Relaxed point defects in TiW7 (Im-3m)

Each is one defect in a periodic cell, named by the atoms that it adds and removes. Nearby atoms may have rearranged, and its site needn't be the most stable one. Unless it was free, the lattice is the bulk crystal's, which may come from another functional.

One interstitial C atom (CTi8W56), relaxed in r2SCAN with the lattice free:
65
Lattice="6.3212 6.3212 -6.3799 6.3212 6.3212 6.3799 6.3212 -6.3212 6.3799" pbc="T T T"
W 4.748 1.587 -1.596
W 7.899 1.587 -1.596
W 7.93 4.724 -1.649
W 11.034 1.62 -1.549
W 3.179 0.01 0.012
Ti 6.323 0.01 0.005
W 9.467 0.01 0.012
W 6.323 3.165 -0.035
W 9.472 3.182 0.001
W 12.644 3.187 0.012
W 9.489 6.331 -0.035
Ti 12.644 6.331 0.005
W 12.644 9.475 0.012
Ti 12.644 0.01 0.05
W 4.753 1.608 1.594
W 7.893 1.608 1.594
W 11.05 1.604 1.59
W 7.861 4.793 1.576
W 11.046 4.761 1.594
W 11.046 7.901 1.594
W 12.644 0.01 3.132
Ti 3.165 -3.154 3.187
W 6.323 -3.156 3.206
Ti 9.481 -3.154 3.187
W 3.175 0.01 3.17
W 6.323 0.01 3.184
W 9.471 0.01 3.17
W 6.323 3.175 3.206
Ti 9.481 3.173 3.187
W 12.644 3.183 3.17
W 9.479 6.331 3.206
W 12.644 6.331 3.184
W 15.81 6.331 3.206
W 12.644 9.479 3.17
W 11.037 -1.597 4.73
W 11.037 1.617 4.73
W 14.251 1.617 4.73
W 7.934 -4.701 4.831
W 4.746 -1.566 4.784
W 7.901 -1.566 4.784
W 4.746 1.585 4.784
W 7.901 1.585 4.784
W 7.934 4.72 4.831
W 17.355 4.72 4.831
W 11.069 4.753 4.784
W 14.22 4.753 4.784
Ti 12.644 0.01 6.025
W 9.479 0.01 6.345
W 12.644 3.175 6.345
W 9.495 -3.139 6.381
W 9.495 3.158 6.381
W 15.793 3.158 6.381
C 12.644 0.01 7.943
W 7.917 -4.717 7.97
W 7.922 -1.56 7.974
W 11.106 -1.528 7.956
W 11.106 1.547 7.956
W 14.182 1.547 7.956
W 7.922 1.58 7.974
W 7.917 4.737 7.97
W 11.074 4.732 7.974
W 14.214 4.732 7.974
W 17.371 4.737 7.97
Ti 9.486 -3.148 9.567
W 12.644 0.01 9.906
